Relaxed structures: amorphous Fe68B18W14

A learned potential made each cell by melting and quenching, and DFT then relaxed it at 0 K.

A cell of the glass, with its volume free (18 B, 68 Fe and 14 W atoms), relaxed in r2SCAN:
100
Lattice="10.4082 0 0 0 10.4082 0 0 0 10.4082" pbc="T T T"
B 5.97 0.994 0.019
Fe 0.218 2.484 0.327
Fe 1.677 9.3 0.261
Fe 5.851 3.003 0.596
Fe 6.67 6.564 0.634
W 9.369 10.177 0.73
Fe 2.813 2.499 0.862
W 5.734 9.205 0.871
W 3.91 7.095 0.986
B 2.864 0.519 1.138
Fe 7.939 4.263 1.124
Fe 2.566 4.781 1.29
Fe 10.354 4.881 1.296
Fe 10.049 7.804 1.346
B 1.841 7.829 1.646
Fe 4.71 1.271 1.694
Fe 0.963 0.726 1.837
Fe 7.227 0.846 1.782
Fe 5.187 4.948 1.767
B 8.57 6.231 1.818
Fe 3.482 9.353 2.001
Fe 7.628 8.238 2.14
W 9.163 2.241 2.403
Fe 6.499 3.066 2.891
Fe 1.166 6.246 2.939
W 1.172 3.169 2.956
B 2.897 7.653 3.018
Fe 3.832 3.238 3.099
Fe 6.952 5.924 3.216
Fe 5.1 7.738 3.25
Fe 1.251 9.097 3.233
Fe 8.939 9.882 3.235
Fe 2.939 0.882 3.373
Fe 9.111 4.698 3.447
Fe 3.737 5.742 3.415
W 5.746 10.172 3.502
Fe 9.326 7.139 3.596
B 5.35 4.558 3.9
B 3.457 9.179 4.046
W 0.246 0.98 4.305
Fe 7.672 1.534 4.387
Fe 1.828 4.669 4.764
W 7.346 8.38 4.782
Fe 5.124 2.183 4.892
B 4.09 0.275 5.054
Fe 6.908 3.998 5.08
Fe 10.262 8.727 5.105
B 0.872 2.858 5.177
W 2.661 7.226 5.167
Fe 5.642 6.372 5.282
Fe 9.26 3.264 5.527
Fe 0.176 6.164 5.51
Fe 2.764 2.084 5.638
Fe 4.004 4.479 5.584
Fe 8.13 5.928 5.64
Fe 2.112 9.982 5.593
Fe 4.556 8.744 5.775
Fe 6.238 0.035 5.967
Fe 8.811 0.24 6.007
Fe 0.463 1.437 6.832
B 4.468 2.698 6.924
Fe 1.206 3.781 6.917
B 7.917 4.238 7.006
Fe 1.131 8.057 7.041
Fe 4.219 0.626 7.111
W 6.822 2.091 7.052
W 8.989 7.95 7.14
Fe 5.813 4.435 7.168
Fe 6.499 8.434 7.195
B 0.001 9.83 7.245
Fe 4.429 6.68 7.307
Fe 1.998 5.95 7.368
W 9.763 5.177 7.81
Fe 9.049 2.579 7.884
Fe 3.56 4.255 7.873
B 4.503 9.063 7.868
Fe 2.025 10.141 7.976
W 7.166 6.302 8.182
Fe 8.456 10.339 8.345
W 2.508 2.167 8.566
B 0.412 2.933 8.638
Fe 6.069 10.373 8.634
Fe 2.817 8.083 8.784
Fe 5.109 2.405 8.927
Fe 0.136 0.725 9.137
Fe 7.466 4.012 9.132
Fe 10.393 8.566 9.151
Fe 5.259 7.787 9.296
Fe 3.245 5.915 9.435
Fe 1.398 4.455 9.597
Fe 5.363 5.053 9.594
Fe 7.8 8.331 9.692
B 9.543 3.968 9.761
Fe 3.903 10.28 9.751
B 3.564 3.822 9.907
Fe 8.134 1.913 10.082
Fe 9.071 6.202 10.086
B 1.866 0.909 10.219
B 7.385 10.355 10.218
Fe 1.273 6.762 10.332

A cell of the glass, with its volume free (18 B, 68 Fe and 14 W atoms), relaxed in r2SCAN:
100
Lattice="10.4023 0 0 0 10.4023 0 0 0 10.4023" pbc="T T T"
W 0.729 2.424 0.026
Fe 0.352 9.741 0.069
Fe 5.638 5.188 0.158
B 8.915 2.681 0.339
Fe 3.481 3.351 0.346
B 5.634 3.07 0.45
Fe 9.716 4.739 0.396
Fe 7.025 1.396 0.57
Fe 8.106 9.453 0.593
Fe 2.391 8.514 0.71
Fe 5.253 9.601 0.726
Fe 0.502 6.803 0.889
Fe 3.435 5.832 1.009
B 5.492 7.13 1.045
W 7.859 6.516 1.439
Fe 7.5 3.899 1.45
Fe 9.162 1.075 1.598
W 4.589 1.395 1.838
Fe 1.53 4.253 1.859
B 3.288 9.966 2.039
B 10.382 10.027 2.012
W 1.538 1.255 2.118
Fe 4.018 7.941 2.338
Fe 9.824 3.201 2.4
Fe 5.022 3.741 2.383
Fe 6.584 8.402 2.44
B 6.591 2.357 2.618
Fe 9.181 8.507 2.561
Fe 7.161 0.27 2.772
Fe 1.509 9.13 2.8
W 5.486 5.986 2.994
W 1.972 6.579 3.002
W 9.779 5.613 3.129
B 3.41 4.835 3.189
Fe 3.027 2.788 3.398
Fe 4.921 9.809 3.461
Fe 7.135 4.247 3.794
Fe 8.304 2.081 3.891
Fe 9.885 0.098 3.957
B 7.831 9.22 4.13
Fe 2.921 0.526 4.188
Fe 7.789 7.103 4.173
Fe 5.557 1.686 4.32
Fe 0.666 2.273 4.348
Fe 0.243 7.799 4.314
Fe 1.727 4.48 4.673
Fe 5.436 7.797 4.723
Fe 2.972 8.464 4.691
Fe 9.473 3.893 4.918
Fe 3.673 6.133 4.903
B 1.219 9.554 4.909
W 4.435 3.843 5.206
B 8.259 5.465 5.218
B 1.755 6.695 5.295
Fe 7.417 0.411 5.481
B 7.141 8.627 5.663
Fe 6.193 5.616 5.752
Fe 9.231 8.912 5.829
Fe 5.162 9.856 5.839
Fe 6.851 2.97 5.865
Fe 10.155 6.101 5.941
Fe 2.612 2.202 6.028
Fe 0.453 0.576 6.15
Fe 9.086 2.1 6.442
Fe 2.74 10.113 6.479
Fe 1.154 8.124 6.663
Fe 4.824 1.611 6.809
B 4.318 5.448 6.828
Fe 7.899 6.917 6.838
W 0.651 3.556 6.947
B 5.984 8.143 6.87
Fe 2.134 5.506 7.029
W 3.743 7.622 7.022
Fe 8.232 4.455 7.086
B 8.866 0.241 7.154
B 9.669 7.668 7.518
Fe 7.05 1.353 7.892
W 5.471 3.862 7.939
Fe 7.632 9.137 7.903
B 3.354 0.899 8.114
Fe 5.822 6.466 8.104
Fe 10.286 9.517 8.14
Fe 1.185 1.203 8.258
Fe 10.175 5.77 8.305
Fe 2.973 2.944 8.382
W 4.926 9.621 8.389
Fe 2.29 9.338 8.632
Fe 9.488 3.268 8.743
Fe 3.714 5.426 8.885
Fe 1.755 7.092 9.125
Fe 8.953 0.888 9.334
W 7.824 5.563 9.342
Fe 5.083 1.58 9.464
Fe 7.253 3.197 9.526
B 6.721 10.287 9.557
Fe 1.536 4.75 9.688
Fe 9.298 7.721 9.663
Fe 4.176 7.6 9.821
Fe 6.654 7.942 9.891
W 2.897 0.609 10.32

A cell of the glass, with its volume free (18 B, 68 Fe and 14 W atoms), relaxed in r2SCAN:
100
Lattice="10.3916 0 0 0 10.3916 0 0 0 10.3916" pbc="T T T"
Fe 4.183 9.015 0.243
W 0.419 0.925 0.316
Fe 4.589 2.77 0.336
Fe 8.808 7.673 0.324
Fe 1.396 4.976 0.536
Fe 9.421 5.032 0.597
Fe 2.353 7.472 0.829
B 2.43 1.789 0.932
Fe 7.189 3.817 0.85
Fe 8.318 10.236 0.893
Fe 0.247 8.869 1.066
B 0.999 2.963 1.175
Fe 2.147 10.016 1.629
Fe 6.597 1.664 1.727
Fe 5.39 7.177 1.746
Fe 5.222 4.742 1.815
B 7.478 8.522 1.853
W 9.217 2.437 2.03
Fe 7.705 6.475 2.002
Fe 0.145 6.597 1.972
Fe 5.869 9.768 2.05
Fe 4.042 0.917 2.055
Fe 2.962 3.449 2.128
B 9.999 0.258 2.346
B 8.478 4.647 2.502
B 4.981 2.705 2.658
W 2.857 5.913 2.74
B 1.515 7.986 2.732
Fe 3.646 8.596 2.669
Fe 1.403 1.595 2.943
Fe 0.362 4.284 2.883
Fe 9.281 8.472 2.931
W 8.115 0.293 3.621
Fe 7.037 3.052 3.577
B 2.591 0.018 3.7
Fe 6.58 5.503 3.93
W 6.681 8.261 3.938
B 8.947 4.003 3.992
Fe 5.788 1.068 4.051
Fe 4.59 4.154 4.132
Fe 4.706 6.904 4.248
Fe 0.356 9.839 4.216
Fe 1.001 6.222 4.27
Fe 3.618 1.895 4.37
W 8.915 6.301 4.357
Fe 4.324 9.744 4.631
W 9.795 2.106 4.682
W 1.868 3.592 4.732
W 2.33 8.28 4.882
B 0.096 7.765 5.296
Fe 3.086 5.682 5.426
Fe 1.765 0.746 5.565
Fe 7.598 4.082 5.687
W 8.641 8.911 5.75
Fe 10.052 4.525 5.837
Fe 7.34 1.27 5.942
B 4.791 0.859 5.976
B 3.747 3.743 6.004
Fe 5.541 2.807 6.075
Fe 6.892 6.942 6.146
Fe 6.045 9.522 6.268
Fe 5.292 5.233 6.414
Fe 4.223 7.614 6.551
Fe 9.715 0.547 6.652
Fe 0.553 2.603 7.036
Fe 1.536 6.542 6.956
Fe 9.488 6.822 7.037
Fe 3.156 2.04 7.066
W 0.878 8.948 7.056
Fe 2.113 4.264 7.203
Fe 3.406 9.966 7.162
Fe 8.6 2.835 7.543
B 3.46 5.839 7.64
Fe 7.75 5.315 7.663
Fe 5.397 1.321 7.974
Fe 1.343 0.825 8.232
W 7.622 0.084 8.278
Fe 4.224 3.891 8.312
Fe 0.017 4.839 8.334
Fe 7.814 7.87 8.357
Fe 5.225 9.132 8.472
B 9.66 1.277 8.607
W 5.432 6.481 8.647
Fe 6.508 3.495 8.666
Fe 3.088 7.61 8.728
B 2.089 5.504 8.875
Fe 9.722 9.509 9.019
B 8.969 6.137 9.139
B 8.431 4.204 9.318
W 0.545 7.133 9.437
Fe 2.156 3.104 9.538
Fe 1.876 9.36 9.578
Fe 3.417 0.853 9.662
Fe 10.155 3.03 9.679
Fe 8.04 1.915 9.959
B 5.474 4.624 10.084
Fe 7.197 5.86 10.109
Fe 5.858 0.507 10.24
Fe 6.598 8.463 10.334
Fe 3.623 5.538 10.359

A cell of the glass, with its volume free (18 B, 68 Fe and 14 W atoms), relaxed in r2SCAN:
100
Lattice="10.4064 0 0 0 10.4064 0 0 0 10.4064" pbc="T T T"
B 5.411 10.018 0.01
Fe 10.148 6.76 0.189
Fe 9.465 1.361 0.304
B 2.707 4.584 0.265
Fe 7.536 10.22 0.37
Fe 7.947 7.201 0.705
W 9.94 9.182 0.75
B 0.495 2.661 0.819
B 5.922 6.805 0.815
Fe 7.029 4.871 0.989
Fe 4.516 5.33 0.986
Fe 2.53 2.729 1.135
Fe 0.812 4.766 1.094
Fe 7.375 2.2 1.277
Fe 3.551 9.286 1.377
Fe 5.952 8.744 1.599
W 1.474 0.277 1.737
Fe 5.195 0.798 1.695
Fe 5.031 3.186 1.752
W 1.628 7.408 1.827
W 9.271 3.534 2.415
Fe 2.751 4.872 2.516
Fe 9.198 6.249 2.515
Fe 9.342 0.636 2.592
Fe 4.254 7.241 2.648
Fe 8.2 8.642 2.562
Fe 6.532 6.493 2.817
Fe 1.092 2.624 3.016
Fe 7.033 0.166 3.084
Fe 6.947 4.119 3.229
Fe 3.476 2.379 3.447
Fe 10.396 8.491 3.543
Fe 0.581 5.152 3.553
B 6.25 8.507 3.645
B 2.239 0.737 3.722
Fe 2.373 8.992 3.666
W 4.563 9.966 3.747
Fe 4.677 4.711 3.9
Fe 5.772 2.04 3.962
Fe 8.229 2.033 4.305
B 8.732 9.915 4.362
Fe 2.636 6.584 4.48
Fe 0.38 0.401 4.59
B 6.455 5.702 4.783
W 7.966 7.453 4.78
B 1.884 2.109 4.876
Fe 8.632 4.854 4.972
Fe 5.135 7.398 5.024
Fe 2.184 4.191 5.089
Fe 10.337 2.985 5.15
Fe 0.231 6.475 5.401
Fe 6.73 9.701 5.494
B 4.807 0.781 5.582
Fe 6.474 3.844 5.581
Fe 2.717 0.443 5.652
Fe 4.079 2.86 5.735
W 1.718 8.507 5.967
Fe 9.701 8.79 5.996
B 8.521 2.945 6.243
W 8.823 0.64 6.449
W 4.358 5.399 6.353
Fe 4.32 9.273 6.458
B 0.607 0.095 6.703
W 6.441 1.754 6.702
B 9.062 6.73 6.699
Fe 7.056 5.982 6.773
Fe 1.742 2.32 7.003
Fe 9.928 4.71 7.178
Fe 1.839 5.573 7.215
B 3.255 3.744 7.528
Fe 7.938 8.324 7.465
Fe 5.418 7.475 7.659
W 4.004 1.28 7.769
Fe 7.769 3.967 7.807
Fe 3.012 7.573 7.92
Fe 10.01 2.317 7.96
Fe 5.432 3.681 7.972
Fe 2.046 10.052 8.032
W 0.238 7.636 8.148
W 6.499 10.138 8.211
Fe 9.657 10.099 8.659
Fe 8.52 6.247 8.809
Fe 3.828 5.298 8.913
Fe 7.939 1.787 8.956
B 0.229 5.496 9.008
Fe 4.158 9.384 8.983
Fe 1.381 3.764 9.19
Fe 6.222 5.747 9.297
B 8.708 8.314 9.456
Fe 1.279 1.266 9.604
Fe 3.619 2.996 9.557
Fe 6.488 8.202 9.647
Fe 5.736 1.704 9.813
B 7.005 3.509 9.756
Fe 1.968 6.313 9.849
Fe 1.843 8.82 10.046
B 5.384 3.907 10.12
W 9.176 4.013 10.106
Fe 4.15 7.435 10.269
Fe 3.442 0.745 10.404
